Relaxed point defects in Ca2IP (R-3m)

Each is one defect in a periodic cell, named by the atoms that it adds and removes. Nearby atoms may have rearranged, and its site needn't be the most stable one. Unless it was free, the lattice is the bulk crystal's, which may come from another functional.

One P vacancy (Ca24I12P11, charge +3), loosely relaxed in r2SCAN:
47
Lattice="-8.6 2.4826 -7.425 -2.15 -8.6891 -7.425 -10.75 1.2413 7.425" pbc="T T T"
P -10.743 -3.728 -11.139
Ca -6.474 -6.191 -9.76
Ca -8.6 -2.511 -9.759
Ca -10.736 -6.2 -9.711
Ca -12.856 -2.478 -9.734
I -17.245 -4.944 -7.522
I -10.717 -1.137 -7.472
I -4.402 -4.945 -7.386
I -6.49 -1.343 -7.382
I -14.937 -1.171 -7.366
I -12.854 -4.986 -7.338
I -8.672 -5.01 -7.314
Ca -8.306 -7.608 -5.305
Ca -10.74 -3.391 -5.305
Ca -15.057 -3.723 -5.17
Ca -4.271 -7.458 -5.094
Ca -19.365 -3.732 -5.148
Ca -6.463 -3.734 -5.105
Ca -12.871 0.02 -5.075
Ca -8.595 0.033 -5.093
P -14.999 -6.198 -3.751
P -17.204 -2.484 -3.754
P -6.503 -6.213 -3.684
P -12.871 -2.53 -3.717
P -8.631 -2.525 -3.684
P -4.298 -2.482 -3.715
P -10.748 1.243 -3.681
P -6.45 1.249 -3.714
P -15.078 1.292 -3.715
Ca -15.084 -1.259 -2.357
Ca -10.743 -1.235 -2.26
Ca -6.422 -1.207 -2.309
Ca -2.131 -1.229 -2.331
Ca -12.892 2.485 -2.261
Ca -13.198 -4.801 -2.127
Ca -8.306 -4.796 -2.093
Ca -17.209 2.145 -2.126
I -12.829 -7.406 -0.12
I -10.751 -3.771 -0.095
I -13.013 -0.063 -0.064
I -4.192 -0.021 -0.049
I -8.596 0.05 0.089
Ca -11.043 1.075 2.086
Ca -12.929 -2.517 2.299
Ca -8.603 -2.487 2.257
Ca -15.096 1.235 2.299
P -10.719 -1.199 3.674

One P vacancy (Ca24I12P11, charge +1), relaxed in r2SCAN:
47
Lattice="-8.6 2.4826 -7.425 -2.15 -8.6891 -7.425 -10.75 1.2413 7.425" pbc="T T T"
P -10.75 -3.721 -11.141
Ca -10.742 -6.202 -9.73
Ca -6.45 -6.204 -9.743
Ca -12.892 -2.479 -9.732
Ca -8.598 -2.483 -9.742
I -17.209 -4.957 -7.455
I -12.885 -4.972 -7.398
I -8.612 -4.973 -7.405
I -10.744 -1.234 -7.421
I -6.457 -1.249 -7.437
Ca -8.558 -7.47 -5.152
Ca -10.748 -3.675 -5.152
Ca -4.299 -7.449 -5.115
Ca -19.359 -3.729 -5.126
Ca -15.058 -3.72 -5.139
Ca -6.451 -3.724 -5.125
Ca -12.894 0.005 -5.117
Ca -8.601 0.004 -5.115
P -15.021 -6.205 -3.727
P -6.48 -6.207 -3.707
P -17.202 -2.481 -3.724
P -12.886 -2.505 -3.716
P -8.615 -2.506 -3.708
P -4.299 -2.483 -3.716
P -10.75 1.242 -3.709
P -6.448 1.239 -3.716
P -15.063 1.266 -3.716
Ca -12.942 -4.941 -2.282
Ca -8.559 -4.94 -2.277
Ca -15.057 -1.245 -2.315
Ca -10.746 -1.232 -2.292
Ca -6.442 -1.236 -2.308
Ca -2.148 -1.24 -2.307
Ca -17.201 2.435 -2.28
Ca -12.89 2.481 -2.291
I -12.886 -7.435 -0.034
I -15.057 -3.724 -0.012
I -10.75 -3.736 -0.029
I -6.448 -3.718 -0.005
I -12.902 -0.002 -0.004
I -8.593 0.015 0.027
I -4.295 0.004 0.003
Ca -12.908 -2.487 2.3
Ca -8.602 -2.489 2.287
Ca -15.06 1.237 2.3
Ca -10.79 1.218 2.271
P -10.736 -1.216 3.7

One P vacancy (Ca24I12P11, charge +2, atomic moments summing to 0.2 μB), relaxed in r2SCAN:
47
Lattice="-8.6 2.4826 -7.425 -2.15 -8.6891 -7.425 -10.75 1.2413 7.425" pbc="T T T"
P -10.75 -3.721 -11.141
Ca -6.464 -6.196 -9.752
Ca -8.598 -2.499 -9.751
Ca -10.737 -6.2 -9.724
Ca -12.879 -2.475 -9.732
I -17.226 -4.95 -7.49
I -12.87 -4.977 -7.368
I -8.635 -4.986 -7.359
I -4.348 -4.959 -7.419
I -6.47 -1.282 -7.417
I -15.007 -1.214 -7.407
I -10.733 -1.205 -7.439
Ca -8.444 -7.533 -5.22
Ca -15.06 -3.72 -5.155
Ca -10.746 -3.544 -5.218
Ca -4.285 -7.456 -5.106
Ca -19.361 -3.73 -5.133
Ca -6.455 -3.726 -5.114
Ca -12.88 0.012 -5.104
Ca -8.602 0.018 -5.105
P -15.015 -6.2 -3.735
P -6.485 -6.213 -3.699
P -17.201 -2.482 -3.736
P -12.881 -2.513 -3.715
P -8.622 -2.509 -3.698
P -4.299 -2.482 -3.717
P -10.749 1.243 -3.696
P -6.447 1.238 -3.716
P -15.067 1.274 -3.717
Ca -15.069 -1.251 -2.328
Ca -10.746 -1.229 -2.276
Ca -6.432 -1.228 -2.307
Ca -2.145 -1.238 -2.316
Ca -12.888 2.48 -2.276
Ca -13.057 -4.878 -2.211
Ca -8.438 -4.872 -2.198
Ca -17.203 2.304 -2.212
I -12.86 -7.426 -0.073
I -10.75 -3.75 -0.066
I -12.943 -0.02 -0.023
I -4.259 -0.006 -0.015
I -8.594 0.03 0.059
Ca -10.909 1.151 2.19
Ca -12.917 -2.496 2.298
Ca -8.603 -2.492 2.27
Ca -15.072 1.234 2.299
P -10.727 -1.212 3.691

One Ca vacancy (Ca23I12P12, charge -2), relaxed in r2SCAN:
47
Lattice="-8.6 2.4826 -7.425 -2.15 -8.6891 -7.425 -10.75 1.2413 7.425" pbc="T T T"
Ca -12.811 -5.019 -12.417
P -10.739 -3.602 -11.217
Ca -6.489 -6.233 -9.752
Ca -8.639 -2.51 -9.751
Ca -12.836 -2.513 -9.747
I -17.204 -4.958 -7.45
I -12.928 -4.949 -7.374
I -8.553 -4.947 -7.365
I -10.74 -1.244 -7.435
I -8.604 2.471 -7.418
Ca -8.595 -7.447 -5.136
Ca -15.046 -3.756 -5.129
Ca -10.743 -3.725 -5.137
Ca -6.454 -3.73 -5.115
Ca -12.946 -0.03 -5.148
Ca -19.44 -3.779 -5.006
Ca -8.6 0.099 -4.988
P -10.869 1.17 -3.786
P -6.335 1.184 -3.793
P -15.018 -6.219 -3.702
P -10.729 -6.198 -3.7
P -6.44 -6.213 -3.703
P -17.206 -2.489 -3.731
P -12.91 -2.506 -3.707
P -8.597 -2.477 -3.704
P -4.297 -2.485 -3.702
P -15.071 1.237 -3.707
Ca -12.889 -4.963 -2.297
Ca -8.576 -4.957 -2.305
Ca -15.07 -1.257 -2.323
Ca -10.744 -1.197 -2.327
Ca -6.442 -1.176 -2.323
Ca -2.146 -1.244 -2.308
Ca -17.186 2.487 -2.298
Ca -12.854 2.46 -2.324
I -15.045 -3.721 -0.032
I -10.743 -3.737 -0.029
I -6.458 -3.729 -0.019
I -17.197 0.004 -0.03
I -12.894 -0.001 -0.014
I -4.295 0.006 -0.01
I -8.601 -0.04 0.05
Ca -8.624 -2.469 2.296
Ca -12.9 -2.449 2.279
Ca -15.017 1.219 2.279
Ca -10.714 1.26 2.29
P -10.741 -1.212 3.724

One Ca vacancy (Ca23I12P12, charge -1, atomic moments summing to 0.5 μB), relaxed in r2SCAN:
47
Lattice="-8.6 2.4826 -7.425 -2.15 -8.6891 -7.425 -10.75 1.2413 7.425" pbc="T T T"
Ca -12.859 -5.039 -12.453
P -10.727 -3.639 -11.188
Ca -6.453 -6.197 -9.709
Ca -12.893 -2.523 -9.703
Ca -8.589 -2.497 -9.711
I -10.746 -1.249 -7.451
I -17.203 -4.964 -7.441
I -12.931 -4.95 -7.384
I -8.556 -4.946 -7.385
I -8.596 2.477 -7.409
Ca -8.603 -7.452 -5.138
Ca -15.032 -3.751 -5.129
Ca -19.348 -3.726 -5.11
Ca -10.751 -3.73 -5.139
Ca -6.475 -3.742 -5.131
Ca -12.939 -0.026 -5.138
Ca -8.644 0.065 -5.031
P -10.848 1.18 -3.791
P -6.365 1.212 -3.761
P -15.043 -6.223 -3.703
P -10.74 -6.205 -3.7
P -6.442 -6.212 -3.704
P -17.198 -2.486 -3.724
P -12.907 -2.507 -3.701
P -8.598 -2.477 -3.705
P -4.302 -2.486 -3.719
P -15.07 1.241 -3.7
Ca -12.89 -4.966 -2.302
Ca -8.588 -4.961 -2.312
Ca -15.053 -1.248 -2.318
Ca -10.744 -1.187 -2.333
Ca -6.479 -1.223 -2.276
Ca -2.144 -1.243 -2.295
Ca -17.191 2.485 -2.302
Ca -12.845 2.454 -2.333
I -15.023 -3.726 -0.001
I -10.749 -3.733 -0.015
I -6.464 -3.734 -0.014
I -17.19 0.023 -0.003
I -12.893 0.002 -0.004
I -8.603 -0.038 0.04
I -4.304 0.001 -0.024
Ca -8.611 -2.459 2.296
Ca -12.876 -2.436 2.256
Ca -14.997 1.235 2.254
Ca -10.717 1.256 2.285
P -10.756 -1.233 3.723

One interstitial I atom (Ca24I13P12, charge +1), relaxed in r2SCAN:
49
Lattice="-8.6 2.4826 -7.425 -2.15 -8.6891 -7.425 -10.75 1.2413 7.425" pbc="T T T"
I -10.754 -4.22 -12.385
P -10.748 -3.327 -10.091
Ca -10.742 -6.233 -9.759
Ca -6.429 -6.245 -9.776
Ca -8.224 -2.374 -9.657
I -17.043 -5.097 -7.624
I -12.949 -5.06 -7.437
I -8.537 -5.063 -7.445
I -10.761 -1.308 -7.449
Ca -4.873 -7.735 -5.404
Ca -18.782 -3.986 -5.397
Ca -8.712 -7.493 -5.199
Ca -14.942 -3.803 -5.16
Ca -10.755 -3.773 -5.233
Ca -6.473 -3.778 -5.229
Ca -12.904 -0.128 -5.184
Ca -8.609 -0.006 -5.228
P -6.533 -6.269 -3.792
P -10.78 -6.231 -3.792
P -12.857 -2.552 -3.753
P -17.107 -2.516 -3.797
P -8.607 -2.508 -3.844
P -4.368 -2.514 -3.757
P -15.018 1.187 -3.808
P -10.756 1.22 -3.81
P -6.441 1.246 -3.812
P -15.056 -6.271 -3.748
Ca -8.67 -4.968 -2.412
Ca -14.962 -1.282 -2.369
Ca -10.719 -1.283 -2.388
Ca -2.147 -1.322 -2.356
Ca -6.534 -1.25 -2.431
Ca -12.883 2.396 -2.371
Ca -17.156 2.464 -2.423
Ca -12.893 -5.027 -2.337
Ca -4.673 -4.87 -2.228
I -4.464 -0.172 -0.196
I -15.119 -3.763 -0.12
I -10.687 -3.754 -0.119
I -8.627 -0.022 -0.104
I -6.55 -3.753 -0.009
I -12.877 -0.097 -0.031
I -17.075 0.01 -0.013
Ca -8.578 -2.504 2.205
Ca -10.766 1.206 2.24
Ca -15.015 1.168 2.273
Ca -12.914 -2.408 2.393
P -10.698 -1.277 3.632
I -10.734 1.033 7.162

One interstitial I atom (Ca24I13P12, charge -1), loosely relaxed in r2SCAN:
49
Lattice="-8.6 2.4826 -7.425 -2.15 -8.6891 -7.425 -10.75 1.2413 7.425" pbc="T T T"
P -10.774 -3.755 -11.115
Ca -6.478 -6.229 -9.793
Ca -8.625 -2.502 -9.783
Ca -10.767 -6.221 -9.694
Ca -12.898 -2.506 -9.64
I -4.382 -5.728 -7.598
I -7.137 -0.941 -7.582
I -17.195 -5.056 -7.413
I -21.423 -4.93 -7.413
I -8.528 -4.934 -7.415
I -12.78 -4.805 -7.382
I -15.151 -1.3 -7.379
I -10.901 -1.237 -7.365
Ca -15.053 -3.769 -5.157
Ca -4.319 -7.493 -5.073
Ca -8.564 -7.422 -5.115
Ca -19.401 -3.753 -5.141
Ca -10.707 -3.71 -5.116
Ca -12.91 -0.008 -5.132
Ca -8.65 0.002 -5.076
Ca -6.392 -3.694 -5.031
P -15.039 -6.23 -3.752
P -17.239 -2.509 -3.787
P -10.697 -6.179 -3.691
P -6.442 -6.186 -3.676
P -12.897 -2.506 -3.733
P -8.577 -2.489 -3.677
P -10.758 1.235 -3.735
P -6.487 1.23 -3.696
P -15.066 1.253 -3.734
P -4.294 -2.48 -3.403
Ca -15.083 -1.261 -2.488
Ca -12.89 -4.98 -2.322
Ca -8.587 -4.959 -2.263
Ca -10.735 -1.258 -2.337
Ca -17.202 2.494 -2.317
Ca -12.904 2.501 -2.339
Ca -6.468 -1.23 -2.217
Ca -2.103 -1.212 -2.211
I -12.135 0.447 -0.173
I -10.828 -3.675 0.015
I -8.403 0.019 0.042
I -4.378 -0.144 0.064
I -14.962 -1.213 0.533
Ca -8.639 -2.466 2.273
Ca -12.93 -2.479 2.431
Ca -15.064 1.203 2.416
Ca -10.681 1.277 2.365
P -10.759 -1.222 3.684

One interstitial P atom (Ca24I12P13, charge +1), relaxed in r2SCAN:
49
Lattice="-8.6 2.4826 -7.425 -2.15 -8.6891 -7.425 -10.75 1.2413 7.425" pbc="T T T"
I -10.891 -6.126 -14.415
P -10.747 -3.61 -11.022
Ca -6.514 -6.153 -9.697
Ca -12.917 -2.409 -9.658
Ca -10.754 -6.17 -9.646
Ca -8.591 -2.435 -9.633
I -4.331 -4.964 -7.367
I -12.916 -4.874 -7.418
I -15.05 -1.211 -7.392
I -10.72 -1.208 -7.4
I -8.625 -4.969 -7.341
I -17.159 -4.889 -7.329
I -6.484 -1.342 -7.305
Ca -8.524 -7.552 -5.116
Ca -10.792 -3.736 -5.111
Ca -15.099 -3.633 -5.098
Ca -12.779 -0.059 -5.101
Ca -4.319 -7.42 -4.977
Ca -6.467 -3.754 -5.024
Ca -19.411 -3.679 -5.028
Ca -8.637 0.002 -5.022
P -10.823 -6.422 -3.754
P -15.227 -6.091 -3.808
P -12.875 -2.55 -3.672
P -8.649 -2.555 -3.658
P -17.245 -2.402 -3.661
P -14.902 1.143 -3.737
P -6.499 -6.21 -3.615
P -4.309 -2.43 -3.65
P -10.739 1.223 -3.591
P -6.506 1.259 -3.624
Ca -13.05 -5.063 -2.294
Ca -15.001 -1.332 -2.286
Ca -2.166 -1.053 -2.297
Ca -12.825 2.466 -2.251
Ca -8.622 -4.989 -2.213
Ca -10.754 -1.283 -2.227
Ca -6.491 -1.231 -2.246
Ca -16.633 2.146 -1.945
I -13.005 -0.014 0.004
I -4.307 0.01 0.033
I -10.788 -3.724 0.058
I -8.632 0.009 0.056
Ca -11.001 1.382 2.057
Ca -8.508 -2.474 2.291
Ca -12.972 -2.424 2.348
Ca -15.17 1.271 2.352
P -10.631 -1.077 3.667
P -10.145 0.878 4.611

One interstitial P atom (Ca24I12P13, charge +3), relaxed in r2SCAN:
49
Lattice="-8.6 2.4826 -7.425 -2.15 -8.6891 -7.425 -10.75 1.2413 7.425" pbc="T T T"
I -10.735 -6.21 -14.488
P -10.712 -3.636 -11.056
Ca -10.691 -6.176 -9.692
Ca -12.928 -2.47 -9.694
Ca -6.478 -6.182 -9.592
Ca -8.592 -2.533 -9.587
I -4.342 -4.984 -7.354
I -12.901 -4.825 -7.447
I -10.728 -1.253 -7.35
I -6.479 -1.284 -7.356
I -17.14 -4.956 -7.306
I -8.639 -4.992 -7.335
I -15.026 -1.231 -7.343
Ca -8.586 -7.53 -5.089
Ca -6.506 -3.761 -5.059
Ca -15.004 -3.653 -5.077
Ca -10.812 -3.671 -5.087
Ca -4.295 -7.448 -5.009
Ca -19.342 -3.726 -5.038
Ca -12.863 0.02 -5.02
Ca -8.593 -0.004 -5.002
P -14.761 -6.372 -3.773
P -11.038 -6.37 -3.766
P -4.312 -2.491 -3.668
P -6.533 -6.217 -3.644
P -8.646 -2.557 -3.639
P -17.198 -2.481 -3.636
P -12.905 -2.489 -3.62
P -15.06 1.241 -3.622
P -6.349 1.223 -3.627
P -10.727 1.252 -3.583
Ca -6.451 -1.278 -2.264
Ca -8.558 -4.949 -2.154
Ca -15.071 -1.252 -2.234
Ca -10.733 -1.241 -2.238
Ca -12.89 2.492 -2.241
Ca -2.326 -1.344 -2.069
Ca -12.887 -4.782 -2.035
Ca -17.038 2.405 -2.031
I -13.018 -0.07 -0.028
I -8.479 -0.069 -0.022
I -10.715 -3.686 0.123
I -4.301 0.011 0.078
Ca -10.748 1.238 1.576
Ca -12.981 -2.47 2.328
Ca -8.514 -2.478 2.346
Ca -15.075 1.162 2.326
P -10.751 -0.898 3.658
P -10.748 1.25 4.287

One interstitial P atom (Ca24I12P13, charge -1), relaxed in r2SCAN:
49
Lattice="-8.6 2.4826 -7.425 -2.15 -8.6891 -7.425 -10.75 1.2413 7.425" pbc="T T T"
P -10.747 -3.758 -11.16
Ca -8.592 -2.565 -9.764
Ca -12.88 -2.5 -9.763
Ca -10.757 -6.195 -9.689
Ca -6.428 -6.195 -9.722
I -12.961 -4.916 -7.572
I -8.532 -4.929 -7.511
I -10.739 -1.157 -7.494
I -6.464 -1.323 -7.354
I -14.955 -1.207 -7.372
I -17.129 -5.016 -7.281
I -8.666 2.448 -7.338
Ca -10.703 -3.402 -5.272
Ca -19.339 -3.737 -5.162
Ca -4.319 -7.461 -5.129
Ca -14.974 -3.789 -5.114
Ca -6.436 -3.726 -5.142
Ca -12.908 0.054 -5.088
Ca -8.604 0.079 -5.088
Ca -8.745 -7.39 -4.948
P -11.109 -5.984 -4.72
P -17.17 -2.509 -3.756
P -15.069 -6.249 -3.677
P -6.428 -6.165 -3.749
P -4.297 -2.483 -3.714
P -12.868 -2.43 -3.727
P -8.556 -2.408 -3.731
P -15.079 1.187 -3.699
P -10.774 1.265 -3.672
P -6.45 1.273 -3.692
P -10.384 -6.431 -2.703
Ca -12.749 -5.027 -2.48
Ca -15.038 -1.296 -2.337
Ca -10.733 -1.222 -2.287
Ca -6.425 -1.192 -2.301
Ca -2.158 -1.241 -2.285
Ca -12.97 2.545 -2.313
Ca -8.352 -4.764 -2.187
Ca -17.245 2.159 -2.154
I -8.595 -0.071 -0.061
I -15.01 -3.749 -0.028
I -12.993 -0.041 -0.049
I -4.328 0.022 0.025
I -10.755 -3.664 0.058
Ca -10.993 1.04 2.187
Ca -12.921 -2.536 2.299
Ca -8.615 -2.504 2.286
Ca -15.068 1.258 2.336
P -10.79 -1.318 3.73

One interstitial P atom (Ca24I12P13, charge -3), relaxed in r2SCAN:
49
Lattice="-8.6 2.4826 -7.425 -2.15 -8.6891 -7.425 -10.75 1.2413 7.425" pbc="T T T"
P -10.759 -3.781 -11.008
Ca -10.835 -6.258 -9.703
Ca -6.47 -6.156 -9.619
Ca -12.934 -2.557 -9.607
Ca -8.56 -2.53 -9.617
I -12.947 -5.063 -7.414
I -17.169 -4.996 -7.395
I -8.603 -4.969 -7.376
I -21.446 -4.932 -7.397
I -10.729 -1.26 -7.389
I -15.126 -1.285 -7.342
I -6.346 -1.262 -7.329
Ca -8.636 -7.412 -5.159
Ca -4.249 -7.383 -5.162
Ca -10.735 -3.773 -5.157
Ca -12.909 -0.005 -5.183
Ca -8.517 0.008 -5.162
Ca -19.409 -3.76 -5.058
Ca -15.09 -3.839 -5.092
Ca -6.343 -3.663 -5.037
P -12.891 -2.544 -3.905
P -15.099 1.278 -3.908
P -10.69 1.273 -3.915
P -6.444 -6.192 -3.763
P -8.584 -2.487 -3.759
P -17.266 -2.526 -3.746
P -10.67 -6.162 -3.612
P -6.501 1.258 -3.586
P -15.041 -6.013 -3.384
P -4.455 -2.575 -3.337
Ca -15.095 -1.272 -2.533
Ca -10.738 -1.242 -2.51
Ca -12.894 2.492 -2.515
Ca -2.132 -1.234 -2.422
Ca -8.537 -4.931 -2.295
Ca -12.851 -4.859 -2.245
Ca -6.528 -1.236 -2.185
Ca -17.081 2.469 -2.245
I -12.93 -0.022 -1.038
I -10.766 -3.691 0.031
I -8.704 0.004 0.007
I -4.31 0.025 0.033
I -15.015 -3.619 0.091
P -12.887 0.003 1.879
Ca -8.719 -2.467 2.335
Ca -15.043 1.246 2.545
Ca -10.737 1.248 2.547
Ca -12.888 -2.483 2.551
P -10.573 -1.337 4.043

One interstitial P atom (Ca24I12P13, charge +2, atomic moments summing to 0.5 μB), relaxed in r2SCAN:
49
Lattice="-8.6 2.4826 -7.425 -2.15 -8.6891 -7.425 -10.75 1.2413 7.425" pbc="T T T"
I -10.831 -6.159 -14.446
P -10.741 -3.616 -11.022
Ca -10.735 -6.171 -9.658
Ca -6.489 -6.172 -9.679
Ca -12.922 -2.42 -9.669
Ca -8.595 -2.481 -9.608
I -4.335 -4.972 -7.365
I -12.904 -4.84 -7.43
I -15.037 -1.214 -7.381
I -10.72 -1.206 -7.393
I -8.629 -4.977 -7.333
I -17.157 -4.912 -7.321
I -6.484 -1.325 -7.322
Ca -8.524 -7.557 -5.119
Ca -10.777 -3.692 -5.109
Ca -15.076 -3.642 -5.087
Ca -12.798 -0.038 -5.075
Ca -4.307 -7.431 -4.984
Ca -6.477 -3.755 -5.036
Ca -19.401 -3.69 -5.026
Ca -8.625 0.006 -5.011
P -15.12 -6.16 -3.788
P -10.864 -6.438 -3.742
P -12.88 -2.541 -3.662
P -17.239 -2.423 -3.657
P -4.303 -2.449 -3.659
P -14.946 1.166 -3.695
P -6.514 -6.211 -3.621
P -8.64 -2.551 -3.648
P -10.738 1.233 -3.584
P -6.464 1.253 -3.624
Ca -15.027 -1.32 -2.274
Ca -13.022 -4.971 -2.212
Ca -8.592 -4.959 -2.181
Ca -10.747 -1.272 -2.228
Ca -6.478 -1.235 -2.25
Ca -2.233 -1.129 -2.228
Ca -12.846 2.478 -2.246
Ca -16.741 2.207 -1.964
I -13.025 -0.047 -0.005
I -4.308 0.01 0.049
I -10.775 -3.716 0.074
I -8.614 0.004 0.054
Ca -10.982 1.372 1.865
Ca -12.985 -2.466 2.336
Ca -8.493 -2.488 2.292
Ca -15.15 1.242 2.349
P -10.62 -1.027 3.687
P -10.297 0.979 4.483

One interstitial P atom (Ca24I12P13, charge -2, atomic moments summing to 0.4 μB), relaxed in r2SCAN:
49
Lattice="-8.6 2.4826 -7.425 -2.15 -8.6891 -7.425 -10.75 1.2413 7.425" pbc="T T T"
P -10.761 -3.763 -11.026
Ca -10.822 -6.25 -9.704
Ca -6.478 -6.167 -9.625
Ca -12.926 -2.545 -9.612
Ca -8.574 -2.53 -9.625
I -12.942 -5.055 -7.412
I -17.165 -4.998 -7.395
I -8.603 -4.97 -7.378
I -21.449 -4.936 -7.387
I -10.729 -1.268 -7.375
I -15.114 -1.282 -7.349
Ca -4.256 -7.391 -5.154
Ca -12.914 -0.009 -5.162
Ca -8.526 0.006 -5.153
Ca -8.637 -7.411 -5.143
Ca -19.41 -3.76 -5.065
Ca -15.086 -3.848 -5.093
Ca -10.734 -3.775 -5.143
Ca -6.342 -3.665 -5.049
P -12.901 -2.548 -3.874
P -15.106 1.272 -3.873
P -10.7 1.267 -3.886
P -6.439 -6.177 -3.759
P -17.268 -2.526 -3.751
P -8.565 -2.492 -3.757
P -10.681 -6.168 -3.608
P -6.489 1.25 -3.6
P -15.042 -6.082 -3.398
P -4.399 -2.542 -3.371
Ca -15.123 -1.285 -2.51
Ca -10.708 -1.263 -2.49
Ca -12.895 2.525 -2.489
Ca -8.542 -4.934 -2.284
Ca -2.134 -1.234 -2.275
Ca -12.854 -4.873 -2.232
Ca -6.514 -1.235 -2.187
Ca -17.094 2.474 -2.23
I -12.937 -0.025 -1.027
I -10.77 -3.68 0.027
I -8.695 0.004 0.013
I -4.315 0.023 0.049
I -15.013 -3.63 0.076
I -17.097 -0.019 0.08
P -12.861 0.023 1.611
Ca -8.723 -2.458 2.333
Ca -12.9 -2.457 2.536
Ca -15.029 1.226 2.535
Ca -10.733 1.249 2.546
P -10.635 -1.3 4.026

One interstitial Ca atom (Ca25I12P12, charge +2), relaxed in r2SCAN:
49
Lattice="-8.6 2.4826 -7.425 -2.15 -8.6891 -7.425 -10.75 1.2413 7.425" pbc="T T T"
P -10.767 -3.837 -11.012
Ca -6.464 -6.193 -9.699
Ca -12.898 -2.474 -9.699
Ca -8.592 -2.507 -9.698
Ca -10.85 -6.268 -9.612
I -4.307 -5.008 -7.451
I -6.485 -1.229 -7.455
I -17.209 -4.95 -7.41
I -8.598 -4.967 -7.404
I -21.467 -4.945 -7.393
I -12.914 -4.946 -7.397
I -10.745 -1.267 -7.412
Ca -6.447 -3.725 -5.16
Ca -4.316 -7.508 -5.088
Ca -8.538 -7.409 -5.101
Ca -19.383 -3.746 -5.07
Ca -15.064 -3.728 -5.144
Ca -10.683 -3.693 -5.101
Ca -12.928 -0.018 -5.118
Ca -8.657 0.013 -5.091
P -15.052 -6.27 -3.764
P -12.904 -2.526 -3.753
P -4.231 -2.444 -3.788
P -15.086 1.256 -3.752
P -6.4 -6.164 -3.712
P -17.232 -2.504 -3.725
P -8.536 -2.462 -3.713
P -10.788 1.216 -3.71
P -10.618 -6.133 -3.588
P -6.554 1.278 -3.589
Ca -15.084 -1.263 -2.387
Ca -10.728 -1.287 -2.35
Ca -12.924 2.52 -2.351
Ca -12.88 -4.937 -2.292
Ca -8.484 -4.899 -2.252
Ca -6.439 -1.247 -2.275
Ca -17.162 2.481 -2.292
Ca -2.136 -1.236 -1.96
I -12.922 -0.013 -0.418
I -10.743 -3.741 0.015
I -6.414 -3.702 -0.003
I -8.592 -0.026 0.029
I -4.315 0.016 0.013
Ca -12.918 -2.96 2.259
Ca -8.609 -2.496 2.282
Ca -15.469 1.461 2.257
Ca -10.313 1.494 2.279
Ca -12.876 0.009 2.469
P -10.802 -1.216 3.663

I in place of one Ca atom (Ca23I13P12, charge +3), relaxed in r2SCAN:
48
Lattice="-8.6 2.4826 -7.425 -2.15 -8.6891 -7.425 -10.75 1.2413 7.425" pbc="T T T"
I -10.76 -6.211 -14.74
P -10.732 -3.849 -11.086
I -10.772 -6.22 -10.238
Ca -6.39 -6.109 -9.612
Ca -12.994 -2.469 -9.641
Ca -8.487 -2.478 -9.614
I -17.225 -4.986 -7.39
I -12.963 -4.935 -7.387
I -8.543 -4.929 -7.39
I -10.773 -1.248 -7.423
Ca -4.43 -7.382 -5.244
Ca -19.215 -3.65 -5.221
Ca -13.05 -0.087 -5.248
Ca -8.609 -0.141 -5.245
Ca -8.637 -7.438 -5.148
Ca -10.762 -3.759 -5.148
Ca -15.03 -3.737 -5.108
Ca -6.468 -3.734 -5.14
P -15.125 -6.21 -3.673
P -10.781 -6.225 -3.69
P -6.439 -6.208 -3.71
P -17.189 -2.475 -3.69
P -8.597 -2.469 -3.711
P -4.302 -2.484 -3.708
P -12.857 -2.431 -3.706
P -14.983 1.255 -3.707
P -10.671 1.29 -3.676
P -6.545 1.317 -3.658
Ca -12.898 -4.959 -2.295
Ca -8.631 -4.982 -2.318
Ca -15.009 -1.217 -2.3
Ca -2.156 -1.245 -2.254
Ca -17.193 2.481 -2.293
Ca -10.695 -1.339 -2.213
Ca -6.484 -1.33 -2.215
Ca -12.958 2.582 -2.213
I -6.515 -3.764 -0.003
I -14.99 -3.692 0.035
I -10.781 -3.741 0.034
I -8.604 -0.064 0.034
I -17.145 0.034 0.035
I -12.858 0.026 -0.023
I -4.317 -0.014 0.003
Ca -12.906 -2.328 2.218
Ca -14.923 1.16 2.218
Ca -8.601 -2.457 2.314
Ca -10.752 1.241 2.305
P -10.788 -1.302 3.751

I in place of one Ca atom (Ca23I13P12, charge -3), loosely relaxed in r2SCAN:
48
Lattice="-8.6 2.4826 -7.425 -2.15 -8.6891 -7.425 -10.75 1.2413 7.425" pbc="T T T"
I -10.759 -6.21 -14.753
Ca -12.692 -5.082 -12.21
P -10.725 -3.264 -11.412
I -10.817 -6.245 -9.868
Ca -12.784 -2.466 -9.779
Ca -6.469 -6.299 -9.746
Ca -8.688 -2.452 -9.748
I -17.189 -4.966 -7.479
I -10.766 -1.267 -7.462
I -13.035 -4.873 -7.214
I -8.471 -4.887 -7.214
Ca -13.225 -0.187 -5.261
Ca -8.581 -7.457 -5.107
Ca -15.12 -3.797 -5.071
Ca -10.748 -3.702 -5.107
Ca -6.418 -3.706 -5.084
Ca -19.551 -3.84 -4.8
Ca -8.599 0.237 -4.788
P -11.202 0.98 -4.079
P -6.043 1.034 -3.985
P -14.962 -6.24 -3.661
P -10.698 -6.176 -3.655
P -6.403 -6.219 -3.677
P -12.978 -2.55 -3.684
P -17.264 -2.52 -3.68
P -4.266 -2.464 -3.73
P -8.586 -2.436 -3.677
P -15.147 1.21 -3.684
Ca -10.804 -1.189 -2.398
Ca -6.375 -1.15 -2.356
Ca -12.879 2.409 -2.4
Ca -12.879 -4.963 -2.253
Ca -8.559 -4.943 -2.302
Ca -15.131 -1.287 -2.291
Ca -2.158 -1.245 -2.272
Ca -17.188 2.499 -2.253
I -6.534 -3.766 -0.082
I -10.743 -3.716 -0.054
I -12.789 0.067 -0.112
I -15.042 -3.712 -0.043
I -17.19 0 -0.04
I -4.334 0.001 -0.034
I -8.585 -0.154 0.201
Ca -12.863 -2.224 2.148
Ca -14.809 1.145 2.152
Ca -10.652 1.297 2.331
Ca -8.697 -2.504 2.353
P -10.737 -1.149 3.763
